Relaxed surfaces of Ba3S3MgTe2 (P-62m)

Miller indices refer to the conventional cell with roughly a = 10.2 Å, c = 6.1 Å. A slab's termination, or an adsorbate's site, needn't be the most stable one. Unless it was free, the lattice is the bulk crystal's, which may come from another functional.

A (10-10) slab (12 Ba, 4 Mg, 12 S and 8 Te atoms), relaxed in r2SCAN+rVV10:
36
Lattice="6.0713 0 0 0 10.1639 0 0 0 30.567" pbc="T T F"
Te 1.378 5.069 7.934
Te 4.693 5.069 7.934
Ba 3.036 1.894 8.041
Ba 0 8.314 8.017
S 0 1.055 8.955
S 3.036 9.126 8.95
Ba 3.036 6.698 10.83
Mg 1.517 0 10.89
Mg 4.555 0 10.89
S 3.036 2.206 10.935
Ba 0 3.456 10.855
S 0 7.959 10.907
S 0 1.094 12.767
S 3.036 9.06 12.759
Te 1.385 5.079 13.805
Te 4.687 5.079 13.805
Ba 3.036 1.705 13.895
Ba 0 8.45 13.869
Ba 0 3.369 16.698
Ba 3.036 6.787 16.672
Te 1.385 10.161 16.762
Te 4.687 10.161 16.762
S 3.036 3.978 17.808
S 0 6.176 17.8
S 3.036 7.288 19.632
Ba 3.036 1.617 19.737
S 0 2.877 19.66
Mg 1.517 5.082 19.677
Mg 4.555 5.082 19.677
Ba 0 8.538 19.712
S 3.036 4.044 21.617
S 0 6.137 21.612
Ba 0 3.232 22.55
Ba 3.036 6.976 22.526
Te 1.378 10.151 22.633
Te 4.693 10.151 22.633

A (21-30) slab (24 Ba, 8 Mg, 24 S and 16 Te atoms), relaxed in r2SCAN+rVV10 with the first 48 atoms held:
72
Lattice="6.0713 0 0 0 26.8912 0 0 0 32.5322" pbc="T T F"
Ba 3.036 12.207 12.342
Ba 0 3.242 12.393
S 3.036 9.19 12.444
Te 1.392 21.129 12.379
Te 4.679 21.129 12.379
S 3.036 25.234 12.705
S 0 11.263 13.16
S 0 0.415 13.425
Ba 3.036 6.35 13.469
Te 1.392 15.366 13.488
Te 4.679 15.366 13.488
Ba 0 24.297 13.516
S 0 7.53 13.878
Mg 1.517 9.604 14.597
Mg 4.555 9.604 14.597
Ba 0 18.56 14.554
Ba 3.036 0.651 14.651
S 3.036 11.676 15.314
Te 1.392 3.842 15.706
Te 4.679 3.842 15.706
Ba 0 12.846 15.72
Ba 3.036 21.811 15.669
S 3.036 18.794 15.77
S 3.036 7.947 16.032
S 0 20.867 16.487
Ba 0 7.01 16.843
S 0 10.019 16.752
Ba 3.036 15.954 16.796
Te 1.392 24.97 16.815
Te 4.679 24.97 16.815
S 0 17.134 17.205
Ba 0 1.272 17.881
Mg 1.517 19.208 17.924
Mg 4.555 19.208 17.924
Ba 3.036 10.255 17.978
S 3.036 21.28 18.641
Ba 3.036 4.524 18.996
Te 1.392 13.446 19.033
Te 4.679 13.446 19.033
Ba 0 22.45 19.047
S 3.036 1.506 19.097
S 3.036 17.551 19.359
S 0 3.58 19.813
Te 1.392 7.683 20.141
Te 4.679 7.683 20.141
S 0 19.623 20.079
Ba 3.036 25.558 20.123
Ba 0 16.614 20.17
Ba 0 26.227 8.029
S 3.036 26.384 8.876
Ba 3.036 2.705 9.151
S 0 1.611 9.766
Te 1.378 5.684 10.137
Te 4.693 5.684 10.137
Ba 3.036 23.48 10.388
S 0 24.815 10.508
Ba 0 8.788 11.308
Mg 1.51 26.859 11.326
Mg 4.561 26.859 11.326
S 3.036 1.956 11.93
S 0 26.859 20.604
Mg 1.529 1.95 21.185
Mg 4.543 1.95 21.185
Ba 3.036 20.043 21.215
S 3.036 3.987 22.007
Ba 0 5.295 22.171
Te 1.38 23.105 22.362
Te 4.691 23.105 22.362
S 3.036 0.309 22.746
Ba 0 26.135 23.394
S 0 2.432 23.689
Ba 3.036 2.58 24.497

A (21-30) slab (24 Ba, 8 Mg, 24 S and 16 Te atoms), relaxed in r2SCAN+rVV10 with the first 48 atoms held:
72
Lattice="6.0713 0 0 0 26.8912 0 0 0 32.5322" pbc="T T F"
Ba 3.036 12.207 12.342
Ba 0 3.242 12.393
S 3.036 9.19 12.444
Te 1.392 21.129 12.379
Te 4.679 21.129 12.379
S 3.036 25.234 12.705
S 0 11.263 13.16
S 0 0.415 13.425
Ba 3.036 6.35 13.469
Te 1.392 15.366 13.488
Te 4.679 15.366 13.488
Ba 0 24.297 13.516
S 0 7.53 13.878
Mg 1.517 9.604 14.597
Mg 4.555 9.604 14.597
Ba 0 18.56 14.554
Ba 3.036 0.651 14.651
S 3.036 11.676 15.314
Te 1.392 3.842 15.706
Te 4.679 3.842 15.706
Ba 0 12.846 15.72
Ba 3.036 21.811 15.669
S 3.036 18.794 15.77
S 3.036 7.947 16.032
S 0 20.867 16.487
Ba 0 7.01 16.843
S 0 10.019 16.752
Ba 3.036 15.954 16.796
Te 1.392 24.97 16.815
Te 4.679 24.97 16.815
S 0 17.134 17.205
Ba 0 1.272 17.881
Mg 1.517 19.208 17.924
Mg 4.555 19.208 17.924
Ba 3.036 10.255 17.978
S 3.036 21.28 18.641
Ba 3.036 4.524 18.996
Te 1.392 13.446 19.033
Te 4.679 13.446 19.033
Ba 0 22.45 19.047
S 3.036 1.506 19.097
S 3.036 17.551 19.359
S 0 3.58 19.813
Te 1.392 7.683 20.141
Te 4.679 7.683 20.141
S 0 19.623 20.079
Ba 3.036 25.558 20.123
Ba 0 16.614 20.17
Ba 0 26.23 8.031
S 3.036 26.374 8.879
Ba 3.036 2.747 9.166
S 0 1.594 9.785
Te 1.516 5.677 10.208
Te 4.556 5.677 10.208
Ba 3.036 23.501 10.376
S 0 24.801 10.51
Ba 0 8.729 11.282
Mg 1.511 26.867 11.319
Mg 4.561 26.867 11.319
S 3.036 1.942 11.942
S 0 26.862 20.585
Mg 1.526 1.936 21.196
Mg 4.545 1.936 21.196
Ba 3.036 20.078 21.237
S 3.036 3.997 22.008
Ba 0 5.271 22.181
Te 1.524 23.13 22.311
Te 4.547 23.13 22.311
S 3.036 0.314 22.728
Ba 0 26.055 23.359
S 0 2.414 23.662
Ba 3.036 2.562 24.49
